Relaxed surfaces of ThRuGaH2 (P63/mmc)

Miller indices refer to the conventional cell with roughly a = 4.3 Å, c = 8.4 Å. A slab's termination, or an adsorbate's site, needn't be the most stable one. Unless it was free, the lattice is the bulk crystal's, which may come from another functional.

A (10-12) slab (8 Ga, 16 H, 8 Ru and 8 Th atoms), relaxed in r2SCAN:
40
Lattice="4.397 0 0 0 11.1288 0 0 0 27.2192" pbc="T T F"
H 2.199 10.371 8.1
H 2.199 3.911 8.64
Ga 0 6.095 8.952
Ru 2.199 0.548 9.199
Th 0 2.953 9.618
Th 2.199 8.547 9.666
Ru 2.199 5.197 9.771
Ga 0 10.84 9.838
H 2.199 1.942 10.208
H 0 7.771 10.492
H 2.199 6.435 10.984
H 0 1.458 11.536
Ru 0 9.047 11.634
Ga 2.199 3.63 11.763
Th 2.199 0.394 12.16
Th 0 5.954 12.273
Ru 0 2.709 12.675
Ga 2.199 8.282 12.728
H 0 10.294 12.853
H 2.199 5.28 13.337
H 0 3.948 13.882
H 2.199 10.063 14.366
Ga 0 0.946 14.491
Ru 2.199 6.518 14.544
Th 2.199 3.274 14.947
Th 0 8.834 15.059
Ga 0 5.598 15.456
Ru 2.199 0.181 15.585
H 2.199 7.77 15.683
H 0 2.793 16.235
H 2.199 1.457 16.727
H 0 7.286 17.011
Ru 0 4.031 17.448
Ga 2.199 9.517 17.381
Th 0 0.681 17.554
Th 2.199 6.275 17.602
Ru 0 8.68 18.02
Ga 2.199 3.133 18.267
H 0 5.316 18.579
H 0 9.986 19.119

A (11-24) slab (14 Ga, 28 H, 14 Ru and 14 Th atoms), relaxed in r2SCAN:
70
Lattice="7.6159 0 0 0 11.9659 0 0 0 27.0826" pbc="T T F"
H 0.851 1.233 7.949
H 6.765 7.216 7.949
Ga 6.16 2.541 9.055
Ga 1.456 8.524 9.055
Ru 0.978 2.358 9.216
H 2.593 5.581 9.231
Ru 6.638 8.341 9.216
H 5.022 11.564 9.231
Th 0.086 5.555 9.358
Th 7.53 11.537 9.358
Ga 2.606 0.887 10.409
H 1.26 3.628 10.363
Ga 5.01 6.87 10.409
H 6.356 9.611 10.363
Ru 5.086 0.77 10.476
Ru 2.53 6.753 10.476
Th 3.713 3.907 10.721
H 6.22 4.095 10.71
Th 3.903 9.89 10.721
H 1.396 10.078 10.71
H 5.091 1.968 11.737
H 2.525 7.95 11.737
Ru 6.303 5.249 11.947
Ru 1.313 11.232 11.947
Th 0.026 2.311 11.994
Th 7.589 8.294 11.994
Ga 1.245 5.309 12.159
Ga 6.371 11.292 12.159
H 2.553 2.464 12.299
H 5.063 8.447 12.299
H 1.27 0.423 13.263
H 6.346 6.406 13.263
Th 3.808 0.656 13.541
Ru 2.567 3.647 13.541
Ga 5.114 3.647 13.541
Th 3.808 6.639 13.541
Ga 2.502 9.63 13.541
Ru 5.049 9.63 13.541
H 6.346 0.888 13.819
H 1.27 6.871 13.819
H 2.553 4.83 14.783
H 5.063 10.813 14.783
Ga 1.245 1.985 14.924
Ga 6.371 7.968 14.924
Ru 6.303 2.045 15.135
Th 0.026 4.984 15.089
Ru 1.313 8.028 15.135
Th 7.589 10.967 15.089
H 5.091 5.327 15.346
H 2.525 11.31 15.346
H 6.22 3.199 16.372
Th 3.713 3.388 16.361
H 1.396 9.182 16.372
Th 3.903 9.371 16.361
Ru 2.53 0.541 16.607
Ru 5.086 6.524 16.607
Ga 5.01 0.425 16.674
H 1.26 3.666 16.72
Ga 2.606 6.408 16.674
H 6.356 9.649 16.72
Th 0.086 1.74 17.725
Th 7.53 7.723 17.725
H 2.593 1.713 17.852
Ru 0.978 4.936 17.867
H 5.022 7.696 17.852
Ru 6.638 10.919 17.867
Ga 6.16 4.753 18.027
Ga 1.456 10.736 18.027
H 6.765 0.079 19.133
H 0.851 6.062 19.133

A (0001) slab (8 Ga, 16 H, 8 Ru and 8 Th atoms), relaxed in r2SCAN:
40
Lattice="4.397 0 0 0 7.6159 0 0 0 31.8494" pbc="T T F"
H 2.199 1.152 7.79
H 0 5.111 8.185
Th 0 7.527 8.197
Ru 2.199 1.196 9.514
Ga 0 2.629 9.634
Ru 0 5.127 9.881
Ga 2.199 6.266 9.9
H 2.199 1.295 11.25
H 0 5.051 11.615
Th 2.199 3.795 11.889
Th 0 7.595 11.97
H 0 2.523 12.126
H 2.199 6.361 12.153
Ru 0 2.524 13.849
Ga 2.199 1.278 13.889
Ga 0 5.062 13.878
Ru 2.199 6.358 13.875
H 0 2.541 15.569
H 2.199 6.34 15.586
Th 0 0.004 15.921
Th 2.199 3.804 15.929
H 2.199 1.267 16.281
H 0 5.084 16.264
Ru 2.199 1.284 18
Ga 0 2.53 17.96
Ru 0 5.066 17.975
Ga 2.199 6.362 17.971
H 2.199 1.284 19.723
H 0 5.062 19.696
Th 2.199 3.829 19.88
Th 0 0.012 19.96
H 2.199 6.373 20.234
H 0 2.513 20.599
Ga 0 5.158 21.949
Ru 2.199 6.297 21.968
Ga 2.199 1.178 22.216
Ru 0 2.612 22.335
Th 2.199 3.897 23.652
H 2.199 6.313 23.664
H 0 2.656 24.059

A (10-13) slab (10 Ga, 20 H, 10 Ru and 10 Th atoms), relaxed in r2SCAN with the first 20 atoms held:
50
Lattice="4.397 0 0 2.1985 14.0126 0 0 0 27.6745" pbc="T T F"
Ru 4.397 1.455 11.853
Th 4.397 4.699 12.037
Ru 4.397 7.944 12.22
H 4.397 11.371 12.662
H 2.199 3.848 13.029
Ga 2.199 6.909 12.955
Th 2.199 10.153 13.139
H 4.397 2.446 13.249
Ga 2.199 13.398 13.323
H 4.397 8.935 13.616
Ru 4.397 12.363 14.058
Th 2.199 1.595 14.242
Ru 2.199 4.839 14.426
H 2.199 8.267 14.867
H 4.397 0.743 15.235
Ga 4.397 3.804 15.161
Th 4.397 7.049 15.344
Ga 4.397 10.293 15.528
H 4.397 13.355 15.454
H 2.199 5.831 15.822
H 2.199 1.223 8.002
H 2.199 3.377 8.169
Ga 2.196 12.669 8.258
Ru 4.395 13.656 8.547
H 2.199 9.728 8.683
Ga 4.398 5.42 8.879
Th 4.397 2.144 8.958
Ru 2.199 4.409 9.514
Ru 2.199 10.866 9.938
Th 2.199 7.77 10.053
H 4.397 0.401 10.54
Ga 4.397 9.992 10.65
H 4.397 6.929 10.82
H 2.199 5.431 10.935
Th 4.397 13.275 10.975
Ga 2.199 2.502 11.145
H 2.199 12.006 11.253
Th 2.199 12.466 16.298
Ru 2.199 9.211 16.368
Ru 4.397 1.748 16.701
H 4.397 5.161 17.064
H 4.397 11.526 17.244
Th 2.198 3.914 17.327
Ga 2.198 0.705 17.379
H 2.198 10.27 17.733
Ga 2.198 7.061 17.76
H 4.397 2.79 18.054
Th 4.397 9.127 18.291
Ru 4.397 6.28 18.404
H 4.397 7.251 19.805
